Relaxed structures from a DFT study of P on Mo's site at the coherent twin boundary on (112) in Mo (Im-3m)

They can include metastable forms and reference structures, such as a clean host or a free molecule. Learned potentials proposed many of the starting structures, and made any amorphous part.

A guest at one site (Mo167P), relaxed in r2SCAN with the slip held:
168
Lattice="0 -8.9119 0 8.1861 4.4559 0 0 0 36.1514" pbc="T T T"
Mo 0.906 -6.684 1.244
Mo 3.637 -6.684 1.246
Mo 0.908 -2.228 1.245
Mo 3.638 -2.228 1.243
Mo 6.365 -2.228 1.243
Mo 6.363 2.228 1.245
Mo 2.728 -4.456 2.531
Mo 5.459 -4.454 2.532
Mo 2.728 0 2.531
Mo 5.459 -0.002 2.532
Mo 8.184 0.001 2.533
Mo 8.184 4.455 2.533
Mo 1.817 -6.684 3.818
Mo 1.829 -2.228 3.824
Mo 4.553 -2.228 3.828
Mo 7.286 -2.228 3.822
Mo 4.553 2.228 3.833
Mo 7.282 2.228 3.82
Mo 0.922 -4.452 5.099
Mo 3.652 -4.456 5.099
Mo 6.382 -4.45 5.108
Mo 0.922 -0.004 5.099
Mo 3.652 0 5.099
Mo 6.382 -0.006 5.108
Mo 0.02 -6.684 6.435
Mo 2.732 -6.684 6.365
Mo 0.004 -2.228 6.39
Mo 2.722 -2.228 6.393
Mo 5.455 -2.228 6.386
Mo 5.467 2.228 6.391
Mo 1.804 -4.477 7.64
Mo 4.544 -4.461 7.64
Mo 7.274 -4.463 7.648
Mo 1.804 0.021 7.64
Mo 4.544 0.005 7.64
Mo 7.274 0.007 7.648
P 0.893 -6.684 8.986
Mo 3.573 -6.684 8.986
Mo 0.896 -2.228 8.986
Mo 3.648 -2.228 8.986
Mo 6.376 -2.228 8.986
Mo 6.342 2.228 8.986
Mo 1.804 -4.477 10.332
Mo 4.544 -4.461 10.332
Mo 7.274 -4.463 10.324
Mo 1.804 0.021 10.332
Mo 4.544 0.005 10.332
Mo 7.274 0.007 10.324
Mo 0.02 -6.684 11.537
Mo 2.732 -6.684 11.607
Mo 0.004 -2.228 11.582
Mo 2.722 -2.228 11.579
Mo 5.455 -2.228 11.586
Mo 5.467 2.228 11.581
Mo 0.922 -4.452 12.873
Mo 3.652 -4.456 12.873
Mo 6.382 -4.45 12.864
Mo 0.922 -0.004 12.873
Mo 3.652 0 12.873
Mo 6.382 -0.006 12.864
Mo 1.829 -2.228 14.148
Mo 4.553 -2.228 14.144
Mo 7.286 -2.228 14.149
Mo 4.553 2.228 14.139
Mo 1.817 -6.684 14.154
Mo 7.282 2.228 14.152
Mo 2.728 -4.456 15.441
Mo 5.459 -4.454 15.44
Mo 2.728 0 15.441
Mo 5.459 -0.002 15.44
Mo 8.184 0.001 15.439
Mo 8.184 4.455 15.439
Mo 0.906 -6.684 16.728
Mo 3.637 -6.684 16.726
Mo 0.908 -2.228 16.727
Mo 3.638 -2.228 16.729
Mo 6.365 -2.228 16.729
Mo 6.363 2.228 16.727
Mo 1.818 -4.456 18.013
Mo 4.545 -4.457 18.014
Mo 7.275 -4.455 18.014
Mo 1.818 0 18.013
Mo 4.545 0.001 18.014
Mo 7.275 -0.001 18.014
Mo 2.727 -6.684 19.3
Mo 2.728 -2.228 19.301
Mo 5.457 -2.228 19.3
Mo 8.185 -2.228 19.299
Mo 5.456 2.228 19.301
Mo 8.185 2.228 19.299
Mo 0.909 -4.456 20.588
Mo 3.638 -4.455 20.588
Mo 6.367 -4.456 20.588
Mo 0.909 0 20.588
Mo 3.638 -0.001 20.588
Mo 6.367 0.001 20.588
Mo 1.814 -6.684 21.88
Mo 1.813 -2.228 21.88
Mo 4.543 -2.228 21.879
Mo 7.271 -2.228 21.88
Mo 4.542 2.228 21.879
Mo 7.271 2.228 21.88
Mo 2.719 -4.456 23.16
Mo 5.447 -4.456 23.16
Mo 8.177 -4.456 23.16
Mo 2.719 0.001 23.16
Mo 5.447 0 23.16
Mo 8.177 0 23.16
Mo 0.916 -6.684 24.449
Mo 3.645 -6.684 24.449
Mo 0.917 -2.228 24.448
Mo 3.645 -2.228 24.448
Mo 6.374 -2.228 24.449
Mo 6.374 2.228 24.449
Mo 1.816 -4.456 25.704
Mo 4.545 -4.455 25.704
Mo 7.273 -4.456 25.704
Mo 1.816 0 25.704
Mo 4.545 0 25.704
Mo 7.273 0 25.704
Mo 0.018 -6.684 27.062
Mo 2.747 -6.684 27.062
Mo 0.016 -2.228 27.062
Mo 2.745 -2.228 27.062
Mo 5.474 -2.228 27.062
Mo 5.475 2.228 27.062
Mo 1.816 -4.456 28.42
Mo 4.545 -4.455 28.42
Mo 7.273 -4.456 28.42
Mo 1.816 0 28.42
Mo 4.545 0 28.42
Mo 7.273 0 28.42
Mo 0.916 -6.684 29.674
Mo 3.645 -6.684 29.674
Mo 0.917 -2.228 29.675
Mo 3.645 -2.228 29.675
Mo 6.374 -2.228 29.674
Mo 6.374 2.228 29.675
Mo 2.719 -4.456 30.963
Mo 5.447 -4.456 30.963
Mo 8.177 -4.456 30.963
Mo 2.719 0.001 30.963
Mo 5.447 0 30.963
Mo 8.177 0 30.963
Mo 1.814 -6.684 32.244
Mo 1.813 -2.228 32.243
Mo 4.543 -2.228 32.244
Mo 7.271 -2.228 32.244
Mo 4.542 2.228 32.244
Mo 7.271 2.228 32.244
Mo 0.909 -4.456 33.535
Mo 3.638 -4.455 33.535
Mo 6.367 -4.456 33.535
Mo 0.909 0 33.535
Mo 3.638 -0.001 33.535
Mo 6.367 0.001 33.535
Mo 2.727 -6.684 34.823
Mo 2.728 -2.228 34.823
Mo 5.457 -2.228 34.823
Mo 8.185 -2.228 34.824
Mo 5.456 2.228 34.822
Mo 8.185 2.228 34.824
Mo 1.818 -4.456 36.11
Mo 4.545 -4.457 36.109
Mo 7.275 -4.455 36.109
Mo 1.818 0 36.11
Mo 4.545 0.001 36.109
Mo 7.275 -0.001 36.109

A guest at one site (Mo167P), relaxed in r2SCAN with the slip held:
168
Lattice="0 -8.9119 0 8.1861 4.4559 0 0 0 36.1514" pbc="T T T"
Mo 0.908 -6.684 1.248
Mo 3.64 -6.685 1.248
Mo 0.908 -2.228 1.248
Mo 3.64 -2.227 1.248
Mo 6.371 -2.227 1.252
Mo 6.371 2.227 1.252
Mo 0 -4.456 2.534
Mo 2.73 -4.456 2.536
Mo 5.456 -4.456 2.538
Mo 0.004 0 2.528
Mo 2.726 0 2.526
Mo 5.451 0 2.553
Mo 1.827 -6.677 3.826
Mo 1.827 -2.235 3.826
Mo 4.554 -2.226 3.825
Mo 7.281 -2.228 3.826
Mo 4.554 2.226 3.825
Mo 7.281 2.228 3.826
Mo 0.918 -4.456 5.103
Mo 3.65 -4.456 5.102
Mo 6.369 -4.456 5.097
Mo 0.919 0 5.105
Mo 3.644 0 5.116
Mo 6.395 0 5.121
Mo 2.716 -6.69 6.393
Mo 2.716 -2.222 6.393
Mo 5.445 -2.224 6.394
Mo 8.177 -2.241 6.401
Mo 5.445 2.224 6.394
Mo 8.177 2.241 6.401
P 1.829 0 7.519
Mo 1.813 -4.456 7.628
Mo 4.578 -4.456 7.625
Mo 7.291 -4.456 7.625
Mo 4.5 0 7.649
Mo 7.264 0 7.644
Mo 0.9 -6.702 8.97
Mo 3.636 -6.645 8.987
Mo 3.636 -2.267 8.987
Mo 0.9 -2.21 8.97
Mo 6.354 -2.227 8.995
Mo 6.354 2.227 8.995
Mo 1.838 0 10.187
Mo 1.812 -4.456 10.329
Mo 4.537 -4.456 10.331
Mo 4.588 0 10.34
Mo 7.314 0 10.336
Mo 7.263 -4.456 10.353
Mo 0.007 -6.695 11.576
Mo 2.73 -6.694 11.584
Mo 0.007 -2.217 11.576
Mo 2.73 -2.218 11.584
Mo 5.461 -2.224 11.595
Mo 5.461 2.224 11.595
Mo 0.922 0 12.841
Mo 3.635 0 12.843
Mo 0.927 -4.456 12.87
Mo 3.644 -4.456 12.863
Mo 6.373 -4.456 12.878
Mo 6.388 0 12.874
Mo 1.828 -6.685 14.145
Mo 1.828 -2.227 14.145
Mo 4.556 -2.223 14.152
Mo 7.288 -2.231 14.151
Mo 4.556 2.223 14.152
Mo 7.288 2.231 14.151
Mo 0.001 -4.456 15.443
Mo 2.729 -4.456 15.442
Mo 5.456 -4.456 15.439
Mo 0.003 0 15.44
Mo 2.724 0 15.438
Mo 5.453 0 15.433
Mo 0.909 -6.684 16.728
Mo 3.637 -6.685 16.727
Mo 0.909 -2.228 16.728
Mo 3.637 -2.226 16.727
Mo 6.368 -2.228 16.731
Mo 6.368 2.228 16.731
Mo 1.819 -4.456 18.014
Mo 4.547 -4.456 18.015
Mo 7.274 -4.456 18.014
Mo 1.82 0 18.012
Mo 4.546 0 18.014
Mo 7.273 0 18.014
Mo 0 -6.684 19.301
Mo 2.728 -6.684 19.3
Mo 0 -2.228 19.301
Mo 2.728 -2.228 19.3
Mo 5.455 -2.228 19.301
Mo 5.455 2.228 19.301
Mo 0.907 -4.456 20.588
Mo 3.636 -4.456 20.588
Mo 6.366 -4.456 20.589
Mo 0.908 0 20.589
Mo 3.637 0 20.588
Mo 6.366 0 20.589
Mo 1.812 -6.684 21.881
Mo 1.812 -2.228 21.881
Mo 4.54 -2.228 21.88
Mo 7.268 -2.228 21.881
Mo 4.54 2.228 21.88
Mo 7.268 2.228 21.881
Mo 2.715 -4.456 23.161
Mo 5.444 -4.456 23.161
Mo 8.173 -4.456 23.161
Mo 2.715 0 23.162
Mo 5.444 0 23.161
Mo 8.173 0 23.161
Mo 0.911 -6.684 24.449
Mo 0.911 -2.228 24.449
Mo 6.369 -2.228 24.45
Mo 6.369 2.228 24.45
Mo 3.64 -6.684 24.45
Mo 3.64 -2.228 24.45
Mo 1.81 -4.456 25.705
Mo 4.538 -4.456 25.706
Mo 7.267 -4.456 25.706
Mo 1.81 0 25.705
Mo 4.539 0 25.705
Mo 7.267 0 25.706
Mo 0.008 -6.684 27.063
Mo 2.736 -6.684 27.063
Mo 0.008 -2.228 27.063
Mo 2.736 -2.228 27.063
Mo 5.466 -2.228 27.064
Mo 5.466 2.228 27.064
Mo 1.814 -4.456 28.42
Mo 4.543 -4.456 28.422
Mo 7.271 -4.456 28.421
Mo 1.813 0 28.422
Mo 4.545 0 28.421
Mo 7.271 0 28.422
Mo 0.916 -6.684 29.678
Mo 3.644 -6.684 29.677
Mo 0.916 -2.228 29.678
Mo 3.644 -2.228 29.677
Mo 6.373 -2.229 29.678
Mo 6.373 2.229 29.678
Mo 2.72 -4.456 30.967
Mo 5.449 -4.456 30.966
Mo 8.178 -4.456 30.968
Mo 2.721 0 30.965
Mo 5.449 0 30.967
Mo 8.178 0 30.966
Mo 1.816 -6.683 32.247
Mo 1.816 -2.229 32.247
Mo 4.545 -2.229 32.248
Mo 7.273 -2.228 32.246
Mo 4.545 2.229 32.248
Mo 7.273 2.228 32.246
Mo 0.911 -4.456 33.54
Mo 3.641 -4.456 33.537
Mo 6.371 -4.456 33.539
Mo 0.913 0 33.536
Mo 3.639 0 33.539
Mo 6.37 0 33.538
Mo 0.003 -6.684 34.827
Mo 2.731 -6.685 34.828
Mo 0.003 -2.227 34.827
Mo 2.731 -2.227 34.828
Mo 5.458 -2.227 34.825
Mo 5.458 2.227 34.825
Mo 1.822 -4.456 36.114
Mo 4.551 -4.456 36.114
Mo 7.277 -4.456 36.111
Mo 1.823 0 36.118
Mo 4.55 0 36.114
Mo 7.275 0 36.116

A guest at one site (Mo167P), relaxed in r2SCAN with the slip held:
168
Lattice="0 -8.9119 0 8.1861 4.4559 0 0 0 36.1514" pbc="T T T"
Mo 0.906 -6.684 1.238
Mo 0.909 -2.228 1.246
Mo 6.365 2.228 1.243
Mo 3.628 -6.684 1.262
Mo 3.635 -2.228 1.251
Mo 6.369 -2.228 1.252
Mo 2.734 -4.46 2.526
Mo 5.457 -4.458 2.529
Mo 0.003 -4.448 2.528
Mo 0.003 -0.008 2.528
Mo 2.734 0.004 2.526
Mo 5.457 0.002 2.529
Mo 1.82 -6.684 3.835
Mo 1.828 -2.228 3.826
Mo 4.549 -2.228 3.821
Mo 7.285 -2.228 3.812
Mo 4.579 2.228 3.833
Mo 7.28 2.228 3.819
Mo 0.925 -4.451 5.083
Mo 3.65 -4.453 5.098
Mo 6.386 -4.444 5.104
Mo 0.925 -0.004 5.083
Mo 3.65 -0.003 5.098
Mo 6.386 -0.012 5.104
Mo 2.729 -6.684 6.372
Mo 2.726 -2.228 6.379
Mo 5.461 -2.228 6.377
P 8.18 -2.228 6.376
Mo 5.449 2.228 6.389
Mo 8.179 2.228 6.381
Mo 1.815 -4.467 7.616
Mo 4.558 -4.456 7.638
Mo 7.284 -4.446 7.611
Mo 1.815 0.012 7.616
Mo 4.558 0 7.638
Mo 7.284 -0.01 7.611
Mo 0.899 -6.684 8.945
Mo 3.629 -6.684 8.988
Mo 0.903 -2.228 8.982
Mo 3.603 -2.228 8.972
Mo 6.334 -2.228 8.997
Mo 6.364 2.228 8.973
Mo 1.823 -4.458 10.332
Mo 4.546 -4.466 10.342
Mo 7.282 -4.455 10.32
Mo 1.823 0.002 10.332
Mo 4.546 0.01 10.342
Mo 7.282 -0.001 10.32
Mo 2.712 -6.684 11.583
Mo 2.72 -2.228 11.59
Mo 5.458 -2.228 11.564
Mo 8.183 -2.228 11.578
Mo 5.454 2.228 11.589
Mo 8.175 2.228 11.579
Mo 0.917 -4.457 12.871
Mo 3.649 -4.453 12.875
Mo 6.379 -4.453 12.871
Mo 0.917 0.001 12.871
Mo 3.649 -0.003 12.875
Mo 6.379 -0.003 12.871
Mo 7.278 -2.228 14.149
Mo 1.821 -6.684 14.152
Mo 1.822 -2.228 14.154
Mo 4.55 -2.228 14.158
Mo 4.549 2.228 14.151
Mo 7.28 2.228 14.154
Mo 2.726 -4.457 15.445
Mo 5.455 -4.456 15.445
Mo 8.183 -4.456 15.446
Mo 2.726 0.001 15.445
Mo 5.455 0 15.445
Mo 8.183 0 15.446
Mo 0.907 -6.684 16.732
Mo 3.637 -6.684 16.732
Mo 0.908 -2.228 16.732
Mo 3.637 -2.228 16.73
Mo 6.366 -2.228 16.732
Mo 6.364 2.228 16.732
Mo 1.819 -4.455 18.017
Mo 4.547 -4.456 18.018
Mo 7.276 -4.456 18.018
Mo 1.819 -0.001 18.017
Mo 4.547 0 18.018
Mo 7.276 0 18.018
Mo 0 -6.684 19.302
Mo 2.729 -6.684 19.304
Mo 0 -2.228 19.303
Mo 2.728 -2.228 19.304
Mo 5.457 -2.228 19.302
Mo 5.458 2.228 19.303
Mo 0.91 -4.456 20.591
Mo 3.639 -4.456 20.592
Mo 6.368 -4.456 20.591
Mo 0.91 0 20.591
Mo 3.639 0 20.592
Mo 6.368 0 20.591
Mo 1.815 -6.684 21.882
Mo 1.815 -2.228 21.882
Mo 4.544 -2.228 21.883
Mo 7.272 -2.228 21.883
Mo 4.544 2.228 21.883
Mo 7.272 2.228 21.883
Mo 2.721 -4.456 23.163
Mo 5.45 -4.456 23.163
Mo 8.178 -4.456 23.163
Mo 2.721 0 23.163
Mo 5.45 0 23.163
Mo 8.178 0 23.163
Mo 0.918 -6.684 24.451
Mo 3.647 -6.684 24.451
Mo 0.918 -2.228 24.451
Mo 3.647 -2.228 24.45
Mo 6.376 -2.228 24.451
Mo 6.375 2.228 24.451
Mo 1.819 -4.456 25.706
Mo 4.547 -4.456 25.706
Mo 7.276 -4.456 25.707
Mo 1.819 0 25.706
Mo 4.547 0 25.706
Mo 7.276 0 25.707
Mo 0.016 -6.684 27.063
Mo 2.745 -6.684 27.063
Mo 0.017 -2.228 27.063
Mo 2.745 -2.228 27.063
Mo 5.473 -2.228 27.063
Mo 5.474 2.228 27.064
Mo 1.813 -4.457 28.42
Mo 4.543 -4.456 28.422
Mo 7.271 -4.455 28.422
Mo 1.813 0.001 28.42
Mo 4.543 0 28.422
Mo 7.271 -0.001 28.422
Mo 0.915 -6.684 29.677
Mo 3.643 -6.684 29.677
Mo 0.914 -2.228 29.676
Mo 3.642 -2.228 29.677
Mo 6.371 -2.228 29.678
Mo 6.372 2.228 29.676
Mo 2.718 -4.455 30.965
Mo 5.445 -4.456 30.964
Mo 8.175 -4.457 30.964
Mo 2.718 -0.001 30.965
Mo 5.445 0 30.964
Mo 8.175 0.001 30.964
Mo 1.81 -6.684 32.245
Mo 1.811 -2.228 32.245
Mo 4.542 -2.228 32.247
Mo 7.268 -2.228 32.242
Mo 4.54 2.228 32.245
Mo 7.267 2.228 32.246
Mo 0.907 -4.457 33.536
Mo 3.634 -4.457 33.535
Mo 6.366 -4.456 33.535
Mo 0.907 0.001 33.536
Mo 3.634 0.001 33.535
Mo 6.366 0 33.535
Mo 2.727 -6.684 34.827
Mo -0.001 -2.228 34.825
Mo 2.728 -2.228 34.823
Mo 5.453 -2.228 34.821
Mo 8.183 -2.228 34.829
Mo 5.451 2.228 34.828
Mo 1.818 -4.458 36.11
Mo 4.551 -4.455 36.111
Mo 7.274 -4.454 36.112
Mo 1.818 0.002 36.11
Mo 4.551 -0.001 36.111
Mo 7.274 -0.002 36.112

A guest at one site (Mo167P), relaxed in r2SCAN with the slip held:
168
Lattice="0 -8.9119 0 8.1861 4.4559 0 0 0 36.1514" pbc="T T T"
P 0.908 -6.684 1.224
Mo 3.634 -6.684 1.233
Mo 0.909 -2.228 1.235
Mo 3.642 -2.228 1.229
Mo 6.373 -2.228 1.232
Mo 6.361 2.228 1.236
Mo 2.721 -4.469 2.509
Mo 5.456 -4.458 2.516
Mo 8.181 -4.457 2.511
Mo 2.721 0.013 2.509
Mo 5.456 0.002 2.516
Mo 8.181 0.001 2.511
Mo 1.814 -6.684 3.79
Mo 1.822 -2.228 3.801
Mo 4.526 -2.228 3.787
Mo 7.284 -2.228 3.789
Mo 4.556 2.228 3.802
Mo 7.279 2.228 3.795
Mo 0.914 -4.452 5.077
Mo 3.643 -4.456 5.079
Mo 6.372 -4.453 5.079
Mo 0.914 -0.004 5.077
Mo 3.643 0 5.079
Mo 6.372 -0.003 5.079
Mo 5.458 -2.228 6.345
Mo 2.718 -6.684 6.357
Mo 2.721 -2.228 6.366
Mo 8.179 -2.228 6.366
Mo 5.452 2.228 6.357
Mo 8.176 2.228 6.361
Mo 1.821 -4.459 7.617
Mo 4.548 -4.456 7.615
Mo 7.277 -4.454 7.62
Mo 1.821 0.003 7.617
Mo 4.548 0 7.615
Mo 7.277 -0.002 7.62
Mo 0.9 -6.684 8.974
Mo 3.63 -6.684 8.978
Mo 0.897 -2.228 8.977
Mo 3.629 -2.228 8.97
Mo 6.356 -2.228 8.972
Mo 6.355 2.228 8.978
Mo 1.825 -4.454 10.334
Mo 4.555 -4.456 10.335
Mo 7.283 -4.456 10.335
Mo 1.825 -0.002 10.334
Mo 4.555 0 10.335
Mo 7.283 0 10.335
Mo 2.723 -6.684 11.587
Mo 2.724 -2.228 11.588
Mo 5.452 -2.228 11.587
Mo 8.181 -2.228 11.588
Mo 5.452 2.228 11.589
Mo 8.181 2.228 11.589
Mo 0.921 -4.455 12.877
Mo 3.649 -4.456 12.876
Mo 6.378 -4.456 12.878
Mo 0.921 0 12.877
Mo 3.649 0 12.876
Mo 6.378 0 12.878
Mo 1.825 -6.684 14.157
Mo 1.825 -2.228 14.157
Mo 4.553 -2.228 14.156
Mo 7.282 -2.228 14.157
Mo 4.553 2.228 14.157
Mo 7.282 2.228 14.156
Mo 0 -4.456 15.449
Mo 2.728 -4.456 15.449
Mo 5.457 -4.456 15.449
Mo 0 0 15.449
Mo 2.728 0 15.449
Mo 5.457 0 15.449
Mo 0.909 -6.684 16.737
Mo 3.638 -6.684 16.737
Mo 0.909 -2.228 16.737
Mo 3.637 -2.228 16.737
Mo 6.367 -2.228 16.737
Mo 6.367 2.228 16.736
Mo 1.819 -4.456 18.023
Mo 4.548 -4.456 18.023
Mo 7.277 -4.456 18.023
Mo 1.819 0 18.023
Mo 4.548 0 18.023
Mo 7.277 0 18.023
Mo 0 -6.684 19.308
Mo 2.729 -6.684 19.308
Mo 0.001 -2.228 19.308
Mo 2.73 -2.228 19.308
Mo 5.458 -2.228 19.308
Mo 5.458 2.228 19.308
Mo 0.91 -4.456 20.596
Mo 3.639 -4.456 20.596
Mo 6.368 -4.456 20.596
Mo 0.91 0 20.596
Mo 3.639 0 20.596
Mo 6.368 0 20.596
Mo 1.814 -6.684 21.888
Mo 1.814 -2.228 21.888
Mo 4.542 -2.228 21.888
Mo 7.271 -2.228 21.888
Mo 4.542 2.228 21.888
Mo 7.271 2.228 21.888
Mo 2.718 -4.456 23.169
Mo 5.447 -4.456 23.168
Mo 8.175 -4.456 23.169
Mo 2.718 0 23.169
Mo 5.447 0 23.168
Mo 8.175 0 23.169
Mo 0.913 -6.684 24.457
Mo 3.643 -6.684 24.456
Mo 0.914 -2.228 24.458
Mo 3.643 -2.228 24.457
Mo 6.371 -2.228 24.457
Mo 6.372 2.228 24.457
Mo 1.813 -4.455 25.712
Mo 4.541 -4.456 25.711
Mo 7.269 -4.456 25.712
Mo 1.813 -0.001 25.712
Mo 4.541 0 25.711
Mo 7.269 0 25.712
Mo 0.01 -6.684 27.068
Mo 2.737 -6.684 27.069
Mo 0.01 -2.228 27.071
Mo 2.741 -2.228 27.069
Mo 5.469 -2.228 27.071
Mo 5.467 2.228 27.069
Mo 1.816 -4.457 28.427
Mo 4.545 -4.457 28.424
Mo 7.274 -4.456 28.426
Mo 1.816 0.001 28.427
Mo 4.545 0.002 28.424
Mo 7.274 0 28.426
Mo 0.915 -6.684 29.686
Mo 3.646 -6.684 29.686
Mo 0.919 -2.228 29.684
Mo 3.647 -2.228 29.682
Mo 6.373 -2.228 29.68
Mo 6.371 2.228 29.686
Mo 2.723 -4.458 30.97
Mo 5.453 -4.455 30.973
Mo 8.178 -4.455 30.971
Mo 2.723 0.002 30.97
Mo 5.453 -0.001 30.973
Mo 8.178 -0.001 30.971
Mo 1.814 -6.684 32.246
Mo 7.275 2.228 32.249
Mo 1.819 -2.228 32.254
Mo 4.543 -2.228 32.256
Mo 7.277 -2.228 32.256
Mo 4.538 2.228 32.267
Mo 0.915 -4.452 33.541
Mo 3.644 -4.459 33.537
Mo 6.371 -4.457 33.538
Mo 0.915 -0.004 33.541
Mo 3.644 0.003 33.537
Mo 6.371 0.001 33.538
Mo 0.006 -6.684 34.833
Mo 2.725 -6.684 34.837
Mo 0.002 -2.228 34.823
Mo 2.73 -2.228 34.831
Mo 5.454 -2.228 34.824
Mo 5.482 2.228 34.836
Mo 1.821 -4.456 36.107
Mo 4.548 -4.454 36.103
Mo 7.283 -4.445 36.112
Mo 1.821 0 36.107
Mo 4.548 -0.002 36.103
Mo 7.283 -0.011 36.112

A guest at one site (Mo167P), relaxed in r2SCAN with the slip held:
168
Lattice="0 -8.9119 0 8.1861 4.4559 0 0 0 36.1514" pbc="T T T"
Mo 0.906 -6.683 1.226
Mo 3.631 -6.696 1.222
Mo 0.906 -2.229 1.226
Mo 3.631 -2.216 1.222
Mo 6.366 -2.226 1.228
Mo 6.366 2.226 1.228
Mo 2.727 -4.456 2.511
Mo 5.43 -4.456 2.497
Mo 0.002 0 2.499
Mo 2.719 0 2.501
Mo 5.459 0 2.511
Mo 8.184 0 2.503
Mo 1.818 -6.681 3.797
Mo 1.818 -2.231 3.797
Mo 4.549 -2.228 3.8
Mo 7.275 -2.23 3.8
Mo 4.549 2.228 3.8
Mo 7.275 2.23 3.8
Mo 0.913 -4.456 5.073
Mo 3.643 -4.456 5.077
Mo 6.382 -4.456 5.06
Mo 0.918 0 5.079
Mo 3.644 0 5.069
Mo 6.375 0 5.07
Mo 2.72 -6.685 6.363
Mo 2.72 -2.227 6.363
Mo 5.445 -2.229 6.361
Mo 8.176 -2.23 6.365
Mo 5.445 2.229 6.361
Mo 8.176 2.23 6.365
Mo 1.82 -4.456 7.619
Mo 4.554 -4.456 7.616
Mo 7.279 -4.456 7.617
Mo 1.826 0 7.612
Mo 4.55 0 7.623
Mo 7.274 0 7.621
Mo 0.9 -6.685 8.977
Mo 3.628 -6.683 8.978
Mo 0.9 -2.227 8.977
Mo 3.628 -2.229 8.978
Mo 6.358 -2.228 8.979
Mo 6.358 2.228 8.979
Mo 1.828 -4.456 10.336
Mo 4.555 -4.456 10.334
Mo 7.283 -4.456 10.336
Mo 1.827 0 10.335
Mo 4.557 0 10.335
Mo 7.287 0 10.336
Mo 2.726 -6.685 11.59
Mo 2.726 -2.227 11.59
Mo 5.454 -2.228 11.59
Mo 8.182 -2.227 11.59
Mo 5.454 2.228 11.59
Mo 8.182 2.227 11.59
Mo 0.921 -4.456 12.879
Mo 3.65 -4.456 12.878
Mo 6.379 -4.456 12.878
Mo 0.921 0 12.878
Mo 3.65 0 12.878
Mo 6.378 0 12.879
Mo 1.825 -6.684 14.158
Mo 1.825 -2.228 14.158
Mo 4.554 -2.228 14.158
Mo 7.283 -2.228 14.159
Mo 4.554 2.228 14.158
Mo 7.283 2.228 14.159
Mo 0 -4.456 15.45
Mo 2.728 -4.456 15.451
Mo 5.457 -4.456 15.451
Mo 0 0 15.45
Mo 2.728 0 15.451
Mo 5.457 0 15.45
Mo 0.909 -6.684 16.738
Mo 3.638 -6.684 16.738
Mo 0.909 -2.228 16.738
Mo 3.638 -2.228 16.738
Mo 6.367 -2.228 16.738
Mo 6.367 2.228 16.738
Mo 1.819 -4.456 18.024
Mo 4.548 -4.456 18.024
Mo 7.276 -4.456 18.024
Mo 1.819 0 18.024
Mo 4.548 0 18.024
Mo 7.277 0 18.024
Mo 0 -6.684 19.31
Mo 2.729 -6.684 19.309
Mo 0 -2.228 19.31
Mo 2.729 -2.228 19.309
Mo 5.457 -2.228 19.309
Mo 5.457 2.228 19.309
Mo 0.91 -4.456 20.597
Mo 3.639 -4.456 20.598
Mo 6.367 -4.456 20.597
Mo 0.91 0 20.597
Mo 3.639 0 20.598
Mo 6.368 0 20.597
Mo 1.813 -6.684 21.889
Mo 1.813 -2.228 21.889
Mo 4.541 -2.228 21.889
Mo 7.27 -2.228 21.889
Mo 4.541 2.228 21.889
Mo 7.27 2.228 21.889
Mo 2.717 -4.456 23.169
Mo 5.446 -4.456 23.169
Mo 8.175 -4.456 23.169
Mo 2.717 0 23.17
Mo 5.445 0 23.17
Mo 8.174 0 23.17
Mo 0.912 -6.685 24.458
Mo 3.642 -6.683 24.458
Mo 0.912 -2.227 24.458
Mo 3.642 -2.228 24.458
Mo 6.37 -2.228 24.457
Mo 6.37 2.228 24.457
Mo 1.81 -4.456 25.711
Mo 4.537 -4.456 25.711
Mo 7.267 -4.456 25.713
Mo 1.811 0 25.713
Mo 4.541 0 25.712
Mo 7.269 0 25.714
Mo 0.01 -6.683 27.069
Mo 2.738 -6.685 27.07
Mo 0.01 -2.229 27.069
Mo 2.738 -2.227 27.07
Mo 5.466 -2.228 27.068
Mo 5.466 2.228 27.068
Mo 1.819 -4.456 28.429
Mo 4.55 -4.456 28.427
Mo 7.274 -4.456 28.425
Mo 1.812 0 28.436
Mo 4.545 0 28.431
Mo 7.27 0 28.432
Mo 0.918 -6.685 29.685
Mo 3.648 -6.686 29.683
Mo 0.918 -2.227 29.685
Mo 3.648 -2.226 29.683
Mo 6.379 -2.227 29.686
Mo 6.379 2.227 29.686
Mo 2.726 -4.456 30.974
Mo 5.449 -4.456 30.977
Mo 8.18 -4.456 30.979
Mo 2.72 0 30.969
Mo 5.443 0 30.987
Mo 8.182 0 30.971
Mo 4.55 -2.225 32.248
Mo 7.276 -2.228 32.248
Mo 4.55 2.225 32.248
Mo 7.276 2.228 32.248
Mo 1.821 -6.681 32.251
Mo 1.821 -2.231 32.251
Mo 0.912 -4.456 33.537
Mo 3.641 -4.456 33.544
Mo 6.365 -4.456 33.537
Mo 0.919 0 33.547
Mo 3.636 0 33.548
Mo 6.394 0 33.551
Mo 0.008 -6.696 34.825
Mo 2.732 -6.683 34.821
Mo 0.008 -2.216 34.825
Mo 2.732 -2.229 34.821
Mo 5.458 -2.23 34.82
Mo 5.458 2.23 34.82
Mo 1.819 -4.456 36.1
Mo 4.552 -4.456 36.095
Mo 7.283 -4.456 36.1
P 1.819 0 36.1
Mo 4.541 0 36.099
Mo 7.272 0 36.104
